Relaxed surfaces of Sr3Ga2In4As6 (P2/m)

Miller indices refer to the conventional cell with roughly a = 10.0 Å, b = 12.6 Å, c = 13.0 Å, beta = 95.9°. A slab's termination, or an adsorbate's site, needn't be the most stable one. Unless it was free, the lattice is the bulk crystal's, which may come from another functional.

A (001) slab (24 As, 8 Ga, 16 In and 12 Sr atoms), relaxed in r2SCAN with the first 25 atoms held:
60
Lattice="9.973 0 0 0 12.5805 0 0 0 26.3678" pbc="T T F"
In 3.14 2.083 11.411
Sr 7.095 2.146 11.428
Ga 3.032 6.29 11.428
Sr 7.084 6.29 11.425
Sr 7.095 10.435 11.428
In 3.14 10.498 11.411
As 4.648 4.312 11.62
As 4.648 8.269 11.62
As 4.789 0 11.769
As 9.387 0 11.79
As 9.472 4.295 12.005
As 9.472 8.285 12.005
In 0.836 2.077 12.83
Ga 0.924 6.29 12.781
In 0.836 10.504 12.83
Ga 4.777 0 14.327
In 4.847 4.194 14.293
In 4.847 8.386 14.293
As 6.379 1.988 14.576
As 6.379 10.592 14.576
As 6.466 6.29 14.771
Sr 8.674 0 15.039
Sr 8.674 4.158 15.039
Sr 8.674 8.422 15.039
As 0.91 6.29 15.308
As 6.523 6.29 8.136
As 6.699 1.989 8.239
In 8.12 4.204 8.151
In 8.12 8.377 8.151
As 6.699 10.592 8.239
Ga 8.171 0 8.389
Sr 4.377 0 8.638
Sr 4.357 4.127 8.563
Sr 4.357 8.454 8.563
As 2.015 1.99 8.914
As 2.015 10.591 8.914
As 2.188 6.29 9.054
Ga 0.507 0 9.4
In 0.59 4.192 9.454
In 0.59 8.388 9.454
As 1.024 2 15.473
As 1.024 10.581 15.473
Ga 2.59 0 15.735
In 2.539 4.211 15.817
In 2.539 8.369 15.817
In 6.715 2.088 17.333
In 6.715 10.493 17.333
Ga 6.675 6.29 17.353
As 7.984 4.286 18.11
As 7.984 8.294 18.11
As 8.121 0 18.164
Ga 4.269 6.29 18.202
In 4.135 2.112 18.258
Sr 0.275 6.29 18.341
In 4.135 10.469 18.258
As 2.553 0 18.364
Sr 0.253 2.169 18.45
Sr 0.253 10.411 18.45
As 2.728 4.336 18.582
As 2.728 8.245 18.582

A (10-1) slab (48 As, 16 Ga, 32 In and 24 Sr atoms), relaxed in r2SCAN:
120
Lattice="12.5805 0 0 0 15.5668 0 0 0 31.1837" pbc="T T F"
In 4.245 5.641 7.5
In 8.336 5.641 7.5
In 4.342 12.749 7.909
In 8.239 12.749 7.909
In 2.143 9.437 7.993
In 10.437 9.437 7.993
In 2.086 1.11 8.726
In 10.494 1.11 8.726
As 0 2.73 8.878
Ga 0 5.509 8.863
Ga 6.29 0.959 8.985
As 4.321 2.416 9.007
As 8.26 2.416 9.007
As 2.079 6.517 9.287
As 10.502 6.517 9.287
As 6.29 6.853 9.299
Ga 0 12.972 9.275
Ga 6.29 9.28 9.391
As 2.098 14.145 9.442
As 10.482 14.145 9.442
As 6.29 14.223 9.591
As 4.227 10.449 9.839
As 8.353 10.449 9.839
As 0 10.663 9.78
Sr 6.29 4.057 10.889
Sr 2.24 3.921 11.035
Sr 10.341 3.921 11.035
Sr 4.105 7.762 11.408
Sr 8.476 7.762 11.408
Sr 0 7.895 11.352
Sr 0 15.539 11.535
Sr 4.173 15.549 11.46
Sr 8.408 15.549 11.46
Sr 6.29 11.792 11.789
Sr 2.184 11.627 11.904
Sr 10.397 11.627 11.904
As 0 4.905 12.937
As 4.317 5.132 13.028
As 8.264 5.132 13.028
As 6.29 1.462 13.118
As 1.991 1.604 13.135
As 10.59 1.604 13.135
As 6.29 8.643 13.56
As 1.985 8.865 13.633
As 10.596 8.865 13.633
As 4.299 13.409 13.722
As 8.281 13.409 13.722
As 0 13.172 13.751
In 2.058 6.176 14.079
In 10.522 6.176 14.079
In 4.198 2.737 14.222
In 8.382 2.737 14.222
Ga 6.29 6.216 14.229
Ga 0 2.755 14.302
In 2.083 14.8 14.407
In 10.497 14.8 14.407
Ga 6.29 14.868 14.461
In 4.217 9.247 15.177
In 8.363 9.247 15.177
Ga 0 9.371 15.195
Ga 0 11.753 15.988
In 4.217 11.877 16.007
In 8.363 11.877 16.007
Ga 6.29 6.256 16.723
In 2.083 6.324 16.776
In 10.497 6.324 16.776
Ga 0 2.802 16.881
In 4.198 2.82 16.962
In 8.382 2.82 16.962
Ga 6.29 14.908 16.954
In 2.058 14.948 17.104
In 10.522 14.948 17.104
As 0 7.952 17.432
As 4.299 7.715 17.462
As 8.281 7.715 17.462
As 1.985 12.259 17.55
As 10.596 12.259 17.55
As 6.29 12.482 17.623
As 1.991 3.953 18.049
As 10.59 3.953 18.049
As 6.29 4.095 18.066
As 4.317 0.425 18.156
As 8.264 0.425 18.156
As 0 0.653 18.246
Sr 2.184 9.497 19.28
Sr 10.397 9.497 19.28
Sr 6.29 9.332 19.395
Sr 0 5.585 19.649
Sr 4.173 5.575 19.724
Sr 8.408 5.575 19.724
Sr 0 13.229 19.831
Sr 4.105 13.363 19.776
Sr 8.476 13.363 19.776
Sr 2.24 1.636 20.148
Sr 10.341 1.636 20.148
Sr 6.29 1.501 20.295
As 4.227 10.675 21.345
As 8.353 10.675 21.345
As 0 10.462 21.403
As 6.29 6.901 21.593
As 2.098 6.979 21.742
As 10.482 6.979 21.742
Ga 6.29 11.844 21.792
Ga 0 8.152 21.909
As 6.29 14.271 21.884
As 2.079 14.607 21.897
As 10.502 14.607 21.897
As 4.321 3.141 22.176
As 8.26 3.141 22.176
Ga 6.29 4.598 22.199
Ga 0 0.048 22.321
As 0 2.827 22.305
In 2.086 4.447 22.458
In 10.494 4.447 22.458
In 2.143 11.687 23.19
In 10.437 11.687 23.19
In 4.342 8.375 23.275
In 8.239 8.375 23.275
In 4.245 15.483 23.684
In 8.336 15.483 23.684

A (001) slab (24 As, 8 Ga, 16 In and 12 Sr atoms), relaxed in r2SCAN with the first 27 atoms held:
60
Lattice="9.973 0 0 0 12.5805 0 0 0 26.8634" pbc="T T F"
As 7.877 4.295 11.481
As 7.877 8.285 11.481
As 2.586 0 11.717
As 7.962 0 11.696
As 2.727 4.312 11.866
As 2.727 8.269 11.866
Sr 0.281 2.146 12.058
In 4.236 2.083 12.075
Sr 0.292 6.29 12.061
Ga 4.343 6.29 12.058
Sr 0.281 10.435 12.058
In 4.236 10.498 12.075
In 6.946 4.199 14.034
In 6.946 8.382 14.034
Ga 7.025 0 14.119
As 5.275 6.29 14.43
As 5.435 1.996 14.546
As 5.435 10.585 14.546
Sr 3.038 0 14.91
Sr 3.038 4.162 14.91
Sr 3.038 8.419 14.91
As 0.642 1.996 15.274
As 0.642 10.585 15.274
As 0.801 6.29 15.39
Ga 9.024 0 15.7
In 9.104 4.199 15.786
In 9.104 8.382 15.786
As 6.328 1.955 7.93
As 6.328 10.626 7.93
As 6.469 6.29 8.153
Ga 4.754 0 8.334
In 4.86 4.168 8.251
In 4.86 8.412 8.251
Sr 8.689 4.119 8.424
Sr 8.689 8.462 8.424
Sr 8.704 0 8.486
As 0.908 2.006 8.797
As 0.742 6.29 8.753
As 0.908 10.575 8.797
Ga 2.325 0 9.221
In 2.271 4.21 9.21
In 2.271 8.37 9.21
In 6.548 2.068 10.668
Ga 6.464 6.29 10.732
In 6.548 10.512 10.668
Sr 5.722 6.29 17.561
Sr 5.701 2.19 17.683
Ga 1.995 6.29 17.735
Sr 5.701 10.391 17.683
In 2.051 2.083 17.819
In 2.051 10.498 17.819
As 3.616 0 18.049
As 7.914 0 18.019
As 3.443 4.302 18.04
As 3.443 8.279 18.04
As 8.067 4.327 18.352
As 8.067 8.254 18.352
Ga 9.609 6.29 18.52
In 9.435 2.08 18.665
In 9.435 10.501 18.665

A (110) slab (48 As, 16 Ga, 32 In and 24 Sr atoms), relaxed in r2SCAN with the first 58 atoms held:
120
Lattice="12.9912 0 0 -0.9971 16.023 0 0 0 30.7939" pbc="T T F"
In 4.735 8.723 11.979
In 8.937 0.875 12.173
As 9.129 3.549 12.199
As 5.395 6.094 12.203
Ga 11.675 3.7 12.391
As 11.762 6.263 12.43
As 2.101 9.214 12.446
Sr 8.559 6.633 12.645
In 1.415 6.597 12.711
Sr 11.994 9.41 12.916
Sr 2.44 12.288 13.122
As 8.896 9.821 13.216
Ga 9.525 12.314 13.154
As 12.04 12.462 13.342
In -0.637 15.135 13.346
In 3.057 1.999 13.598
In 6.263 10.161 13.803
As 5.701 12.808 13.781
As 2.003 15.33 13.784
Sr 5 15.828 14.173
Ga 4.812 5.481 14.648
As 8.995 0.068 14.748
As 5.395 2.96 14.675
Ga 7.968 13.529 14.696
As 11.762 3.141 14.893
In 11.634 0.448 15.04
As 2.307 5.907 15.19
In 1.415 3.336 15.283
Sr 8.559 3.264 15.303
Sr 11.994 6.145 15.491
Sr 2.438 9.027 15.679
In 9.582 8.955 15.699
As 8.69 6.383 15.793
In -0.637 11.843 15.942
As 12.226 9.149 16.089
As 2.003 12.223 16.235
Ga 6.185 6.81 16.334
As 5.602 9.331 16.307
Ga 2.032 14.784 16.287
Sr 5 12.486 16.809
In 4.735 2.129 17.18
As 7.997 12.983 17.198
As 4.299 15.505 17.201
In 7.94 10.291 17.384
In 10.637 13.179 17.636
As 10.951 15.852 17.64
As 2.101 2.469 17.766
Ga 0.475 16 17.828
Sr 8.557 0.003 17.86
Sr 11.994 2.881 18.066
Sr 2.438 5.657 18.337
In 9.582 5.693 18.272
As 8.896 3.076 18.536
As 12.226 6.027 18.552
Ga 12.314 8.591 18.592
As 5.602 6.197 18.779
As 1.868 8.742 18.783
In 2.06 11.416 18.81
Sr 12.702 0.111 7.686
As 9.746 0.235 7.911
Sr 3.59 3.199 8.069
As 0.296 2.966 8.209
Ga 6.824 0.747 8.372
In 10.582 2.66 8.399
As 2.95 6.184 8.429
As 6.512 3.422 8.561
In 0.374 5.571 8.695
Sr 5.995 6.427 9.036
Ga 2.979 8.573 9.098
As 5.281 9.424 9.346
As 8.882 6.981 9.47
In 8.781 4.351 9.55
As 11.85 9.785 9.753
In 4.575 11.914 9.84
In 11.436 7.203 9.88
As 2.033 12.415 9.942
Sr 8.636 9.947 10.081
Ga 1.269 10.034 10.102
Sr 11.971 12.721 10.361
In 9.534 15.573 10.411
Sr 2.533 15.468 10.672
As -0.728 15.848 10.656
Ga 0.336 2.391 10.783
As 8.909 12.96 10.771
As 2.867 2.546 10.967
As 6.587 0.092 11.082
In 3.088 5.245 11.055
In 6.351 13.567 11.223
Sr 6.058 3.065 11.575
In 6.247 3.566 19.012
Sr 4.985 9.19 19.36
In 3.622 14.815 19.774
In 7.922 7.034 19.927
As 8.135 9.725 19.994
As 4.472 12.245 20.005
Ga 10.692 9.918 20.17
As 1.074 15.37 20.21
As 10.793 12.437 20.269
Sr 7.684 12.829 20.278
In 0.44 12.761 20.56
Sr 11.01 15.528 20.719
Ga 9.731 2.261 20.873
Sr 2.317 2.368 20.917
As 7.944 15.91 21.023
In 6.421 0.422 21.138
In 12.506 5.105 21.136
As 12.139 2.504 21.216
As 2.107 5.346 21.517
In 2.053 7.97 21.483
As 5.714 2.909 21.649
Ga 8.031 3.735 21.883
Sr 4.996 5.895 21.923
Ga 3.422 11.122 21.974
In 10.66 6.867 22.283
As 4.46 8.98 22.448
As 8.06 6.124 22.542
As 10.672 9.463 22.722
In 0.282 9.732 22.674
Sr 7.56 9.078 22.905
As 1.439 12.058 22.992

A (010) slab (24 As, 8 Ga, 16 In and 12 Sr atoms), relaxed in r2SCAN with the first 20 atoms held:
60
Lattice="9.973 0 0 1.2988 12.9261 0 0 0 25.9923" pbc="T T F"
Sr 0 0 11.858
In 6.146 0.747 11.894
In 1.729 5.587 11.899
Sr 5.636 6.463 11.862
In 9.543 7.339 11.899
In 5.126 12.179 11.894
As 0.797 3.034 11.995
As 5.947 3.419 12.012
As 5.325 9.507 12.012
As 10.474 9.892 11.995
As 7.765 0.268 13.99
Ga 2.222 2.258 13.99
Ga 4.331 3.611 13.99
Sr 8.382 3.614 13.99
As 3.399 5.983 13.99
As 7.873 6.943 13.99
Sr 2.889 9.312 13.99
Ga 6.941 9.315 13.99
Ga 9.049 10.668 13.99
As 3.507 12.658 13.99
As 6.026 3.322 7.545
As 5.246 9.605 7.545
Sr 0 0 7.623
Sr 5.636 6.463 7.625
As 0.689 3.167 7.705
As 10.583 9.759 7.705
Ga 5.789 1.018 8.196
Ga 1.32 5.401 8.178
Ga 9.951 7.525 8.178
Ga 5.482 11.908 8.196
As 3.287 6.03 9.625
As 7.985 6.896 9.625
As 7.751 0.466 9.658
In 2.128 2.231 9.742
In 4.49 3.564 9.715
Sr 8.304 3.59 9.711
Sr 2.968 9.336 9.711
In 6.781 9.363 9.715
In 9.143 10.695 9.742
As 3.52 12.46 9.658
As 5.897 3.404 16.016
As 5.375 9.522 16.016
As 0.915 3.019 16.111
As 10.357 9.907 16.111
Sr 0 0 16.195
In 6.175 0.748 16.177
In 1.791 5.649 16.171
Sr 5.636 6.463 16.162
In 9.481 7.277 16.171
In 5.097 12.178 16.177
In 2.464 1.734 18.043
Sr 8.396 3.657 17.979
In 4.123 3.896 18.009
In 7.149 9.03 18.009
Sr 2.875 9.269 17.979
In 8.808 11.192 18.043
As 3.306 6.277 18.307
As 7.966 6.649 18.307
As 7.786 0.733 18.363
As 3.486 12.193 18.363

A (010) slab (48 As, 16 Ga, 32 In and 24 Sr atoms), relaxed in r2SCAN:
120
Lattice="12.9912 0 0 -1.9941 19.8461 0 0 0 27.9805" pbc="T T F"
As -0.741 12.135 7.565
As 5.666 12.637 7.572
As 4.334 17.132 7.572
As 10.741 17.634 7.565
Sr 2.439 11.946 7.82
Sr 7.561 17.823 7.82
Ga 9.939 12.174 8.086
Ga 7.843 13.488 8.067
Ga 2.157 16.281 8.067
Ga 0.061 17.595 8.086
As 3.147 4.255 9.565
As 8.847 5.668 9.565
As 9.036 10.439 9.632
In 6.42 11.142 9.622
In 3.58 18.628 9.622
As 0.964 19.33 9.632
In -0.639 13.786 9.696
As 1.992 14.339 9.678
Sr 5 14.885 9.674
As 8.008 15.431 9.678
In 10.639 15.983 9.696
As 9.831 0.323 9.782
As 2.163 9.6 9.782
Sr -0.906 9.987 9.783
Sr 10.906 19.783 9.783
Sr 5.997 4.962 9.881
In 0.673 4.216 10.132
In 11.321 5.707 10.132
In 7.336 0.837 10.183
In 4.658 9.086 10.183
Sr 3.435 1.903 11.667
Sr 8.559 8.02 11.667
In 8.937 4.091 11.774
In 3.057 5.832 11.774
In 10.54 1.88 11.894
In 1.454 8.043 11.894
In 9.623 11.837 11.886
In 0.377 17.932 11.886
As 0.223 2.317 11.966
As 6.624 2.647 11.992
As 5.37 7.276 11.992
As 11.771 7.606 11.966
Sr 2.427 11.919 11.961
As -0.744 12.275 11.99
As 5.617 12.496 11.952
In 7.939 13.953 11.982
In 2.061 15.816 11.982
As 4.383 17.273 11.952
As 10.744 17.494 11.99
Sr 7.573 17.85 11.961
As 2.873 4.214 13.918
As 9.121 5.709 13.918
As 8.707 10.317 13.946
Ga 6.217 10.984 13.914
Sr 5 14.885 13.942
Ga 3.783 18.785 13.914
As 1.293 19.452 13.946
Sr 0 0 13.99
As 9.704 0.394 14.034
Ga 0.336 3.953 14.007
Sr 5.997 4.962 14.038
Ga 11.658 5.97 14.007
As 2.29 9.529 14.034
Sr -0.997 9.923 13.99
Ga -0.661 13.876 13.974
Ga 10.661 15.893 13.974
Ga 7.214 1.061 14.066
Ga 4.78 8.862 14.066
As 1.876 14.137 14.062
As 8.124 15.632 14.062
Sr 3.424 1.996 16.02
As 0.253 2.352 15.99
As 6.614 2.573 16.029
In 8.937 4.03 15.999
In 3.058 5.893 15.999
As 5.38 7.35 16.029
As 11.741 7.571 15.99
Sr 8.57 7.927 16.02
As -0.774 12.24 16.014
As 5.627 12.57 15.989
As 4.373 17.2 15.989
As 10.774 17.529 16.014
In 10.62 1.914 16.095
In 1.374 8.009 16.095
In 9.543 11.803 16.087
In 0.457 17.966 16.087
In 7.94 14.014 16.206
In 2.06 15.755 16.206
Sr 2.438 11.826 16.313
Sr 7.562 17.943 16.313
In 6.339 10.76 17.797
In -0.324 14.139 17.849
In 10.324 15.63 17.849
In 3.661 19.009 17.797
Sr 5 14.885 18.099
Sr 0.091 0.063 18.198
Sr 11.903 9.86 18.198
As 8.834 10.246 18.199
As 1.166 19.523 18.199
As 10.033 0.516 18.349
In 0.358 3.863 18.284
As 2.989 4.415 18.303
Sr 5.997 4.962 18.306
As 9.006 5.508 18.303
In 11.636 6.06 18.284
As 1.961 9.407 18.349
In 7.417 1.219 18.358
In 4.577 8.704 18.358
As 2.15 14.178 18.415
As 7.85 15.591 18.415
Ga 10.937 2.251 19.895
Ga 8.84 3.565 19.913
Ga 3.154 6.358 19.913
Ga 1.058 7.672 19.895
Sr 3.436 2.023 20.16
Sr 8.559 7.9 20.16
As 0.256 2.212 20.415
As 6.663 2.714 20.408
As 5.332 7.209 20.408
As 11.738 7.711 20.415
